Relaxed structures from a DFT study of the Ir2Si-terminated MnP-type IrSi(101) / 4 atomic planes of hcp Ru(0001) / Ir2Si-terminated MnP-type IrSi(101) junction

They can include metastable forms and reference structures, such as a clean host or a free molecule. Learned potentials proposed many of the starting structures, and made any amorphous part.

The stack (Ir74Ru48Si74), relaxed in r2SCAN under constraints:
196
Lattice="8.2828 0 0 0 9.6296 0 0 0 47" pbc="T T F"
Ir 3.515 0.529 6.5
Ir 7.676 2.134 6.511
Ir 3.515 3.739 6.5
Ir 7.676 5.344 6.511
Ir 3.515 6.949 6.5
Ir 7.676 8.554 6.511
Si 5.919 0.529 6.73
Si 5.919 3.739 6.73
Si 5.919 6.949 6.73
Si 1.196 0.529 7.242
Si 1.196 3.739 7.242
Si 1.196 6.949 7.242
Si 3.101 2.134 8.246
Si 3.101 5.344 8.246
Si 3.101 8.554 8.246
Si 6.66 2.134 8.758
Si 6.66 5.344 8.758
Si 6.66 8.554 8.758
Ir 4.904 0.529 8.977
Ir 0.782 2.134 8.988
Ir 4.904 3.739 8.977
Ir 0.782 5.344 8.988
Ir 4.904 6.949 8.977
Ir 0.782 8.554 8.988
Ir 7.134 0.529 10.698
Ir 3.012 2.134 10.709
Ir 7.134 3.739 10.698
Ir 3.012 5.344 10.709
Ir 7.134 6.949 10.698
Ir 3.012 8.554 10.709
Si 1.256 0.529 10.928
Si 1.256 3.739 10.928
Si 1.256 6.949 10.928
Si 4.815 0.529 11.439
Si 4.815 3.739 11.439
Si 4.815 6.949 11.439
Si 6.719 5.338 12.418
Si 6.722 2.149 12.471
Si 6.722 8.551 12.454
Si 1.992 5.315 12.889
Si 2.052 2.151 13.037
Si 1.986 8.589 12.983
Ir 0.267 3.711 13.142
Ir 0.235 6.941 13.082
Ir 0.24 0.607 13.226
Ir 4.425 2.127 13.234
Ir 4.41 5.293 13.155
Ir 4.407 8.626 13.198
Ir 2.455 6.883 14.698
Ir 6.673 5.341 14.826
Ir 6.668 2.38 14.937
Ir 2.517 3.869 14.853
Ir 6.706 8.338 14.863
Ir 2.487 0.407 15.007
Si 4.861 6.849 15.07
Si 5.068 0.514 15.193
Si 4.856 3.86 15.304
Si 0.21 6.87 15.494
Si 8.121 0.512 15.616
Si 0.241 3.9 15.59
Si 2.152 2.196 16.565
Si 2.618 8.291 16.671
Ir 3.679 6.264 17.04
Ir 3.936 0.585 17.415
Si 5.763 2.226 17.426
Ir 7.993 5.507 17.378
Ir 8.149 2.531 17.515
Ir 3.86 3.612 17.536
Ir 1.152 0.136 17.613
Ir 6.671 9.511 17.588
Si 5.693 5.31 17.879
Si 4.86 8.01 17.917
Si 1.536 4.251 18.03
Si 8.198 7.714 18.02
Ru 1.24 6.511 19.742
Ru 6.727 1.748 19.805
Ru 1.222 1.799 19.828
Ru 6.73 6.544 19.772
Ru 3.985 6.576 19.829
Ru 2.619 9.015 19.844
Ru 3.985 1.833 19.859
Ru 5.304 4.128 19.898
Ru 8.092 4.137 19.871
Ru 5.316 9.1 19.919
Ru 8.135 9.085 19.917
Ru 2.698 4.152 19.997
Ru 1.277 0.197 21.931
Ru 3.956 0.207 21.949
Ru 8.13 2.563 21.928
Ru 1.21 5.02 21.932
Ru 6.765 5.003 21.92
Ru 2.607 7.394 21.855
Ru 5.382 7.409 21.884
Ru 8.143 7.371 21.872
Ru 6.734 0.204 21.968
Ru 2.615 2.538 21.961
Ru 5.381 2.544 21.961
Ru 4.035 5.033 21.982
Ru 5.409 4.146 24.022
Ru 2.591 4.156 23.975
Ru 8.135 4.184 24.007
Ru 1.228 6.625 23.983
Ru 3.999 6.65 23.99
Ru 6.747 6.608 23.995
Ru 2.621 8.982 24.042
Ru 5.337 9.001 24.003
Ru 8.151 8.986 23.95
Ru 1.22 1.786 24.05
Ru 4.008 1.787 24.115
Ru 6.753 1.815 24.061
Ru 6.755 0.091 26.006
Ru 3.942 5.039 25.959
Ru 1.224 0.133 26.054
Ru 4.009 0.133 26.142
Ru 2.603 2.604 26.12
Ru 8.169 2.655 26.134
Ru 1.318 5.024 26.088
Ru 6.799 5.021 26.055
Ru 2.665 7.362 26.098
Ru 5.389 7.417 26.107
Ru 8.132 7.455 26.073
Ru 5.399 2.648 26.245
Si 5.121 4.664 27.925
Si 2.032 0.972 28.048
Si 7.088 1.333 27.971
Si 1.101 3.783 28.1
Si 1.02 6.855 28.076
Ir 6.837 6.487 28.31
Ir 5.695 9.019 28.362
Ir 2.895 5.519 28.483
Ir 7.081 3.586 28.557
Ir 2.931 8.473 28.564
Ir 0.216 9.074 28.678
Ir 3.114 2.808 28.842
Si 4.683 6.918 29.304
Si 4.218 0.826 29.362
Si 6.541 5.323 30.352
Si 6.839 8.806 30.438
Si 6.546 2.357 30.473
Si 1.884 5.451 30.672
Si 1.919 2.418 30.846
Si 1.727 8.73 30.761
Ir 0.036 6.923 31.002
Ir 4.307 8.666 30.989
Ir 0.096 3.922 31.124
Ir 4.261 5.419 31.131
Ir 0.046 0.941 31.155
Ir 4.314 2.39 31.252
Ir 2.326 7.152 32.723
Ir 2.377 0.625 32.751
Ir 2.353 3.963 32.801
Ir 6.51 5.531 32.826
Ir 6.526 8.623 32.781
Ir 6.531 2.352 32.886
Si 4.793 0.674 32.962
Si 4.71 7.084 32.958
Si 4.763 3.941 33.073
Si 0.049 0.712 33.522
Si 0.058 3.928 33.543
Si 0.051 7.106 33.479
Si 1.958 2.314 34.525
Si 1.958 5.524 34.525
Si 1.958 8.733 34.525
Si 5.517 2.314 35.037
Si 5.517 5.524 35.037
Si 5.517 8.733 35.037
Ir 3.761 0.709 35.256
Ir 7.921 2.314 35.267
Ir 3.761 3.919 35.256
Ir 7.921 5.524 35.267
Ir 3.761 7.129 35.256
Ir 7.921 8.733 35.267
Ir 5.991 0.709 36.977
Ir 1.869 2.314 36.988
Ir 5.991 3.919 36.977
Ir 1.869 5.524 36.988
Ir 5.991 7.129 36.977
Ir 1.869 8.733 36.988
Si 0.113 0.709 37.207
Si 0.113 3.919 37.207
Si 0.113 7.129 37.207
Si 3.672 0.709 37.718
Si 3.672 3.919 37.718
Si 3.672 7.129 37.718
Si 5.577 2.314 38.723
Si 5.577 5.524 38.723
Si 5.577 8.733 38.723
Si 0.854 2.314 39.234
Si 0.854 5.524 39.234
Si 0.854 8.733 39.234
Ir 7.38 0.709 39.453
Ir 3.258 2.314 39.465
Ir 7.38 3.919 39.453
Ir 3.258 5.524 39.465
Ir 7.38 7.129 39.453
Ir 3.258 8.733 39.465

The stack (Ir74Ru48Si74), relaxed in r2SCAN under constraints:
196
Lattice="8.2828 0 0 0 9.6296 0 0 0 47" pbc="T T F"
Ir 3.515 0.529 6.5
Ir 7.676 2.134 6.511
Ir 3.515 3.739 6.5
Ir 7.676 5.344 6.511
Ir 3.515 6.949 6.5
Ir 7.676 8.554 6.511
Si 5.919 0.529 6.73
Si 5.919 3.739 6.73
Si 5.919 6.949 6.73
Si 1.196 0.529 7.242
Si 1.196 3.739 7.242
Si 1.196 6.949 7.242
Si 3.101 2.134 8.246
Si 3.101 5.344 8.246
Si 3.101 8.554 8.246
Si 6.66 2.134 8.758
Si 6.66 5.344 8.758
Si 6.66 8.554 8.758
Ir 4.904 0.529 8.977
Ir 0.782 2.134 8.988
Ir 4.904 3.739 8.977
Ir 0.782 5.344 8.988
Ir 4.904 6.949 8.977
Ir 0.782 8.554 8.988
Ir 7.134 0.529 10.698
Ir 3.012 2.134 10.709
Ir 7.134 3.739 10.698
Ir 3.012 5.344 10.709
Ir 7.134 6.949 10.698
Ir 3.012 8.554 10.709
Si 1.256 0.529 10.928
Si 1.256 3.739 10.928
Si 1.256 6.949 10.928
Si 4.815 0.529 11.439
Si 4.815 3.739 11.439
Si 4.815 6.949 11.439
Si 6.72 5.338 12.416
Si 6.722 2.149 12.469
Si 6.725 8.551 12.454
Si 1.994 5.313 12.889
Si 2.056 2.151 13.037
Si 1.984 8.59 12.983
Ir 0.269 3.708 13.141
Ir 0.238 6.936 13.082
Ir 0.241 0.615 13.227
Ir 4.427 2.127 13.234
Ir 4.411 5.291 13.154
Ir 4.408 8.627 13.198
Ir 2.46 6.882 14.694
Ir 6.678 5.339 14.824
Ir 6.67 2.38 14.937
Ir 2.521 3.869 14.853
Ir 6.712 8.337 14.861
Ir 2.492 0.408 15.006
Si 4.867 6.85 15.064
Si 5.073 0.512 15.19
Si 4.86 3.862 15.302
Si 0.216 6.867 15.492
Si 8.127 0.511 15.616
Si 0.245 3.898 15.589
Si 2.161 2.194 16.565
Si 2.626 8.289 16.667
Ir 3.689 6.263 17.032
Ir 3.944 0.583 17.413
Si 5.768 2.224 17.412
Ir 8 5.503 17.376
Ir 8.154 2.526 17.513
Ir 3.868 3.614 17.536
Ir 1.161 0.134 17.613
Ir 6.681 9.51 17.587
Si 5.702 5.306 17.877
Si 4.871 8.008 17.911
Si 1.541 4.242 18.028
Si 8.21 7.71 18.017
Ru 1.248 6.506 19.742
Ru 6.736 1.742 19.806
Ru 1.23 1.793 19.827
Ru 6.743 6.537 19.769
Ru 3.997 6.572 19.821
Ru 2.632 9.01 19.841
Ru 3.996 1.83 19.857
Ru 5.313 4.125 19.899
Ru 8.1 4.134 19.872
Ru 5.329 9.092 19.915
Ru 8.141 9.081 19.913
Ru 2.704 4.149 19.994
Ru 2.616 7.382 21.847
Ru 1.28 0.191 21.932
Ru 3.977 0.205 21.938
Ru 8.138 2.556 21.927
Ru 1.209 5.012 21.933
Ru 6.779 5.008 21.925
Ru 5.398 7.4 21.879
Ru 8.151 7.368 21.868
Ru 6.751 0.195 21.969
Ru 2.621 2.53 21.952
Ru 5.394 2.544 21.959
Ru 4.041 5.029 21.979
Ru 2.589 4.145 23.961
Ru 5.42 4.162 24.007
Ru 8.133 4.166 24.014
Ru 1.235 6.629 23.981
Ru 4.009 6.644 23.987
Ru 6.774 6.618 24.012
Ru 2.653 8.969 24.002
Ru 5.35 8.983 24.007
Ru 8.162 8.978 23.97
Ru 1.231 1.775 24.06
Ru 4.013 1.792 24.093
Ru 6.761 1.806 24.071
Ru 3.925 5.026 25.945
Ru 1.3 0.082 26.024
Ru 6.772 0.093 26.026
Ru 1.316 5.049 26.041
Ru 3.998 0.163 26.099
Ru 2.631 2.601 26.118
Ru 6.812 5.04 26.068
Ru 2.634 7.344 26.082
Ru 5.399 7.381 26.112
Ru 8.176 7.432 26.133
Ru 8.169 2.637 26.17
Ru 5.381 2.668 26.198
Si 6.704 1.462 27.922
Si 5.088 4.925 27.912
Si 1.762 1.163 28.03
Si 0.929 3.865 28.062
Ir 5.47 9.038 28.327
Ir 2.762 5.559 28.404
Ir 6.758 6.644 28.425
Ir 8.233 9.291 28.352
Si 0.862 6.948 28.526
Ir 2.688 8.589 28.528
Ir 6.914 3.669 28.564
Ir 2.942 2.909 28.906
Si 4.006 0.883 29.273
Si 4.47 6.978 29.372
Si 6.787 8.662 30.324
Si 6.415 2.305 30.447
Si 6.385 5.275 30.35
Si 1.771 5.311 30.637
Si 1.558 8.66 30.749
Si 1.764 2.324 30.874
Ir 4.139 8.764 30.933
Ir 8.243 6.793 31.002
Ir 8.202 0.836 31.079
Ir 8.236 3.834 31.116
Ir 4.109 5.305 31.087
Ir 4.171 2.292 31.245
Ir 2.222 0.546 32.741
Ir 2.203 7.046 32.705
Ir 6.39 8.557 32.712
Ir 2.219 3.882 32.785
Ir 6.362 5.465 32.798
Ir 6.392 2.237 32.858
Si 4.573 7.022 32.902
Si 4.646 0.583 32.956
Si 4.637 3.861 33.05
Si 8.188 0.623 33.485
Si 8.193 3.836 33.523
Si 8.191 7.024 33.47
Si 1.814 2.224 34.5
Si 1.814 5.434 34.5
Si 1.814 8.644 34.5
Si 5.374 2.224 35.011
Si 5.374 5.434 35.011
Si 5.374 8.644 35.011
Ir 3.617 0.619 35.23
Ir 7.778 2.224 35.241
Ir 3.617 3.829 35.23
Ir 7.778 5.434 35.241
Ir 3.617 7.039 35.23
Ir 7.778 8.644 35.241
Ir 5.848 0.619 36.951
Ir 1.726 2.224 36.962
Ir 5.848 3.829 36.951
Ir 1.726 5.434 36.962
Ir 5.848 7.039 36.951
Ir 1.726 8.644 36.962
Si 8.252 0.619 37.181
Si 8.252 3.829 37.181
Si 8.252 7.039 37.181
Si 3.529 0.619 37.693
Si 3.529 3.829 37.693
Si 3.529 7.039 37.693
Si 5.434 2.224 38.697
Si 5.434 5.434 38.697
Si 5.434 8.644 38.697
Si 0.71 2.224 39.209
Si 0.71 5.434 39.209
Si 0.71 8.644 39.209
Ir 7.237 0.619 39.428
Ir 3.115 2.224 39.439
Ir 7.237 3.829 39.428
Ir 3.115 5.434 39.439
Ir 7.237 7.039 39.428
Ir 3.115 8.644 39.439

The stack (Ir74Ru48Si74), relaxed in r2SCAN under constraints:
196
Lattice="8.2828 0 0 0 9.6296 0 0 0 47" pbc="T T F"
Ir 3.515 0.529 6.5
Ir 7.676 2.134 6.511
Ir 3.515 3.739 6.5
Ir 7.676 5.344 6.511
Ir 3.515 6.949 6.5
Ir 7.676 8.554 6.511
Si 5.919 0.529 6.73
Si 5.919 3.739 6.73
Si 5.919 6.949 6.73
Si 1.196 0.529 7.242
Si 1.196 3.739 7.242
Si 1.196 6.949 7.242
Si 3.101 2.134 8.246
Si 3.101 5.344 8.246
Si 3.101 8.554 8.246
Si 6.66 2.134 8.758
Si 6.66 5.344 8.758
Si 6.66 8.554 8.758
Ir 4.904 0.529 8.977
Ir 0.782 2.134 8.988
Ir 4.904 3.739 8.977
Ir 0.782 5.344 8.988
Ir 4.904 6.949 8.977
Ir 0.782 8.554 8.988
Ir 7.134 0.529 10.698
Ir 3.012 2.134 10.709
Ir 7.134 3.739 10.698
Ir 3.012 5.344 10.709
Ir 7.134 6.949 10.698
Ir 3.012 8.554 10.709
Si 1.256 0.529 10.928
Si 1.256 3.739 10.928
Si 1.256 6.949 10.928
Si 4.815 0.529 11.439
Si 4.815 3.739 11.439
Si 4.815 6.949 11.439
Si 6.765 8.553 12.446
Si 6.719 2.153 12.455
Si 6.696 5.313 12.469
Si 2.036 5.255 12.942
Si 2.065 2.148 13.013
Si 1.915 8.609 12.961
Ir 0.213 6.782 13.093
Ir 0.245 0.68 13.223
Ir 4.452 2.116 13.213
Ir 0.24 3.745 13.172
Ir 4.408 5.199 13.19
Ir 4.382 8.767 13.227
Ir 2.488 7 14.6
Si 4.899 7.028 14.731
Ir 6.841 8.372 14.81
Ir 6.685 2.348 14.93
Ir 2.523 3.646 14.85
Ir 2.457 0.441 15.045
Ir 6.541 5.379 15.02
Si 5.099 0.492 15.197
Si 4.834 3.749 15.324
Si 0.262 6.822 15.489
Si 8.237 0.539 15.626
Si 0.283 3.8 15.661
Si 2.795 8.16 16.657
Si 2.103 2.163 16.78
Ir 4.106 6.116 16.764
Si 5.775 2.142 17.344
Ir 4.005 0.45 17.398
Ir 8.195 5.408 17.381
Ir 8.107 2.383 17.531
Ir 3.864 3.469 17.541
Ir 6.756 9.473 17.555
Ir 1.246 9.621 17.624
Si 5.911 5.097 17.878
Si 2.229 5.267 17.922
Si 5.1 7.851 17.862
Si 8.195 7.635 17.991
Ru 3.902 6.48 19.717
Ru 6.714 6.477 19.724
Ru 1.183 1.71 19.8
Ru 6.691 1.661 19.804
Ru 3.939 1.755 19.841
Ru 8.085 4.039 19.82
Ru 1.166 6.412 19.784
Ru 2.594 8.911 19.838
Ru 2.595 4.043 19.934
Ru 5.265 4.019 19.876
Ru 5.279 9.014 19.858
Ru 8.107 8.981 19.898
Ru 2.568 7.297 21.832
Ru 5.317 7.296 21.829
Ru 1.235 0.094 21.906
Ru 3.925 0.099 21.923
Ru 6.684 0.1 21.939
Ru 2.56 2.437 21.937
Ru 5.328 2.447 21.932
Ru 8.08 2.462 21.902
Ru 1.145 4.889 21.91
Ru 3.952 4.92 21.911
Ru 6.721 4.901 21.878
Ru 8.067 7.294 21.879
Ru 2.533 4.049 23.939
Ru 1.176 6.522 23.948
Ru 3.948 6.534 23.947
Ru 8.1 8.906 23.934
Ru 1.17 1.684 24.032
Ru 6.699 1.709 24.044
Ru 5.351 4.069 23.973
Ru 8.07 4.07 23.985
Ru 6.686 6.511 23.964
Ru 2.592 8.874 23.995
Ru 5.29 8.877 23.981
Ru 3.948 1.69 24.078
Ru 3.876 4.929 25.922
Ru 1.228 0.005 26.001
Ru 1.255 4.933 26.034
Ru 6.742 4.94 26.031
Ru 8.075 7.351 26.047
Ru 6.707 9.623 26.004
Ru 3.941 0.053 26.088
Ru 2.557 2.505 26.104
Ru 8.104 2.551 26.132
Ru 2.587 7.26 26.06
Ru 5.325 7.288 26.08
Ru 5.33 2.567 26.177
Si 6.723 1.332 27.915
Si 5.06 4.8 27.884
Si 1.75 0.991 28.035
Si 0.908 3.732 28.053
Si 0.875 6.785 28.114
Ir 5.448 8.921 28.314
Ir 2.757 5.427 28.424
Ir 6.753 6.525 28.391
Ir 8.207 9.115 28.383
Ir 6.89 3.551 28.542
Ir 2.668 8.436 28.537
Ir 2.906 2.763 28.881
Si 3.984 0.753 29.272
Si 4.467 6.857 29.354
Si 6.372 5.187 30.333
Si 6.75 8.542 30.325
Si 6.387 2.209 30.433
Si 1.739 5.255 30.627
Si 1.519 8.54 30.723
Si 1.734 2.222 30.861
Ir 4.128 8.639 30.929
Ir 8.166 0.737 31.07
Ir 8.212 3.746 31.093
Ir 4.091 5.209 31.078
Ir 8.191 6.698 31.054
Ir 4.142 2.198 31.229
Ir 2.194 0.438 32.722
Ir 2.18 6.955 32.702
Ir 6.357 8.482 32.715
Ir 6.367 2.143 32.847
Ir 2.186 3.789 32.77
Ir 6.321 5.336 32.798
Si 4.61 0.491 32.943
Si 4.555 6.92 32.898
Si 4.595 3.754 33.042
Si 8.162 0.525 33.474
Si 8.167 3.739 33.509
Si 8.155 6.925 33.464
Si 1.785 2.126 34.491
Si 1.785 5.336 34.491
Si 1.785 8.546 34.491
Si 5.345 2.126 35.002
Si 5.345 5.336 35.002
Si 5.345 8.546 35.002
Ir 3.589 0.521 35.221
Ir 7.749 2.126 35.233
Ir 3.589 3.731 35.221
Ir 7.749 5.336 35.233
Ir 3.589 6.941 35.221
Ir 7.749 8.546 35.233
Ir 5.819 0.521 36.942
Ir 5.819 3.731 36.942
Ir 5.819 6.941 36.942
Ir 1.697 2.126 36.953
Ir 1.697 5.336 36.953
Ir 1.697 8.546 36.953
Si 8.223 0.521 37.172
Si 8.223 3.731 37.172
Si 8.223 6.941 37.172
Si 3.5 0.521 37.684
Si 3.5 3.731 37.684
Si 3.5 6.941 37.684
Si 5.405 2.126 38.689
Si 5.405 5.336 38.689
Si 5.405 8.546 38.689
Si 0.681 2.126 39.2
Si 0.681 5.336 39.2
Si 0.681 8.546 39.2
Ir 7.208 0.521 39.419
Ir 3.086 2.126 39.43
Ir 7.208 3.731 39.419
Ir 3.086 5.336 39.43
Ir 7.208 6.941 39.419
Ir 3.086 8.546 39.43

The stack (Ir72Ru48Si72), relaxed in r2SCAN under constraints:
192
Lattice="8.2828 0 0 0 9.6296 0 0 0 47" pbc="T T F"
Ir 5.705 0 6.5
Ir 1.583 1.605 6.511
Ir 5.705 3.21 6.5
Ir 1.583 4.815 6.511
Ir 5.705 6.42 6.5
Ir 1.583 8.025 6.511
Si 8.109 0 6.73
Si 8.109 3.21 6.73
Si 8.109 6.42 6.73
Si 3.386 0 7.242
Si 3.386 3.21 7.242
Si 3.386 6.42 7.242
Si 5.291 1.605 8.246
Si 5.291 4.815 8.246
Si 5.291 8.025 8.246
Si 0.567 1.605 8.758
Si 0.567 4.815 8.758
Si 0.567 8.025 8.758
Ir 7.094 0 8.977
Ir 2.971 1.605 8.988
Ir 7.094 3.21 8.977
Ir 2.971 4.815 8.988
Ir 7.094 6.42 8.977
Ir 2.971 8.025 8.988
Ir 1.041 0 10.698
Ir 5.202 1.605 10.709
Ir 1.041 3.21 10.698
Ir 5.202 4.815 10.709
Ir 1.041 6.42 10.698
Ir 5.202 8.025 10.709
Si 3.446 0 10.928
Si 3.446 3.21 10.928
Si 3.446 6.42 10.928
Si 7.005 0 11.439
Si 7.005 3.21 11.439
Si 7.005 6.42 11.439
Si 0.635 1.604 12.387
Si 0.632 4.833 12.431
Si 0.627 8.01 12.476
Si 4.221 4.869 12.942
Si 4.125 1.588 12.989
Si 4.226 7.989 13.024
Ir 2.449 3.305 13.085
Ir 6.521 1.569 13.178
Ir 6.643 4.817 13.153
Ir 2.411 6.441 13.206
Ir 6.6 8.036 13.242
Ir 2.47 9.505 13.231
Ir 0.622 1.775 14.709
Ir 4.725 3.321 14.707
Ir 0.601 4.732 14.903
Ir 4.71 6.35 14.88
Si 7.066 0.036 14.967
Ir 0.562 7.917 15.026
Si 7.061 3.172 15.105
Si 7.133 6.34 15.105
Ir 4.632 9.293 15.306
Si 2.49 3.035 15.444
Si 2.268 0.351 15.613
Si 2.43 6.307 15.751
Si 4.385 4.717 16.725
Ir 8.199 0.242 17.026
Ir 3.614 1.697 17.079
Ir 2.396 8.208 17.135
Si 5.867 0.645 17.234
Ir 6.032 3.107 17.226
Ir 2.124 4.425 17.286
Si 8 4.506 17.331
Ir 6.252 6.141 17.315
Si 4.749 7.94 17.266
Si 0.002 7.549 17.447
Si 1.241 2.107 17.656
Ru 6.453 8.613 18.988
Ru 5.091 1.492 19.443
Ru 7.828 1.47 19.416
Ru 3.772 3.821 19.372
Ru 2.331 6.306 19.433
Ru 2.446 1.373 19.537
Ru 0.915 3.812 19.516
Ru 7.862 6.185 19.454
Ru 1.016 8.64 19.469
Ru 3.671 8.609 19.488
Ru 6.482 3.906 19.595
Ru 5.026 6.215 19.571
Ru 0.945 2.232 21.546
Ru 6.481 2.228 21.544
Ru 2.327 4.626 21.539
Ru 0.954 7.03 21.526
Ru 3.691 7.042 21.547
Ru 6.469 7.081 21.531
Ru 5.142 9.449 21.486
Ru 7.811 9.47 21.471
Ru 3.727 2.267 21.561
Ru 5.046 4.647 21.572
Ru 7.902 4.654 21.601
Ru 2.325 9.449 21.57
Ru 2.319 1.437 23.614
Ru 5.074 1.398 23.598
Ru 7.855 1.433 23.612
Ru 6.475 3.846 23.589
Ru 2.331 6.214 23.628
Ru 5.109 6.253 23.612
Ru 7.847 6.265 23.632
Ru 0.898 8.641 23.558
Ru 3.754 8.648 23.587
Ru 6.473 8.669 23.62
Ru 0.989 3.824 23.688
Ru 3.658 3.846 23.673
Ru 6.354 2.292 25.622
Ru 3.774 7.08 25.588
Ru 2.318 9.39 25.563
Ru 7.885 9.483 25.643
Ru 0.972 2.195 25.743
Ru 3.708 2.172 25.716
Ru 5.129 4.686 25.671
Ru 7.784 4.655 25.69
Ru 6.468 6.989 25.725
Ru 0.938 7.109 25.705
Ru 5.028 9.474 25.787
Ru 2.348 4.681 26.171
Si 7.558 1.557 27.503
Si 0.516 5.745 27.712
Ir 2.549 7.152 27.844
Si 0.8 8.787 27.826
Ir 2.769 0.555 27.932
Si 2.932 3.018 27.924
Si 4.051 5.352 27.893
Ir 6.676 8.868 27.872
Ir 6.404 5.085 28.024
Ir 5.186 1.966 28.08
Ir 0.601 3.422 28.133
Si 4.415 8.575 28.435
Si 6.37 6.986 29.407
Si 6.532 3.312 29.546
Si 6.31 0.629 29.715
Ir 4.167 3.999 29.854
Si 1.739 0.491 30.053
Ir 8.237 5.377 30.132
Si 1.667 6.953 30.054
Si 1.733 3.628 30.192
Ir 4.09 6.942 30.279
Ir 8.199 8.561 30.256
Ir 8.178 1.888 30.449
Ir 4.074 0.342 30.452
Ir 6.33 3.788 31.928
Ir 2.199 5.256 31.917
Ir 2.278 2.094 31.981
Ir 6.388 6.851 31.953
Ir 2.156 8.476 32.006
Ir 6.35 0.358 32.074
Si 4.574 5.304 32.134
Si 4.674 2.075 32.17
Si 4.579 8.423 32.217
Si 8.172 5.282 32.683
Si 8.167 8.459 32.727
Si 8.164 2.059 32.772
Si 1.794 0.453 33.719
Si 1.794 3.663 33.719
Si 1.794 6.873 33.719
Si 5.353 0.453 34.231
Si 5.353 3.663 34.231
Si 5.353 6.873 34.231
Ir 3.597 2.058 34.45
Ir 3.597 5.268 34.45
Ir 3.597 8.478 34.45
Ir 7.758 0.453 34.461
Ir 7.758 3.663 34.461
Ir 7.758 6.873 34.461
Ir 1.705 0.453 36.182
Ir 5.827 2.058 36.171
Ir 1.705 3.663 36.182
Ir 5.827 5.268 36.171
Ir 1.705 6.873 36.182
Ir 5.827 8.478 36.171
Si 8.232 2.058 36.401
Si 8.232 5.268 36.401
Si 8.232 8.478 36.401
Si 3.508 2.058 36.912
Si 3.508 5.268 36.912
Si 3.508 8.478 36.912
Si 5.413 0.453 37.917
Si 5.413 3.663 37.917
Si 5.413 6.873 37.917
Si 0.69 0.453 38.428
Si 0.69 3.663 38.428
Si 0.69 6.873 38.428
Ir 7.216 2.058 38.648
Ir 7.216 5.268 38.648
Ir 7.216 8.478 38.648
Ir 3.094 0.453 38.659
Ir 3.094 3.663 38.659
Ir 3.094 6.873 38.659
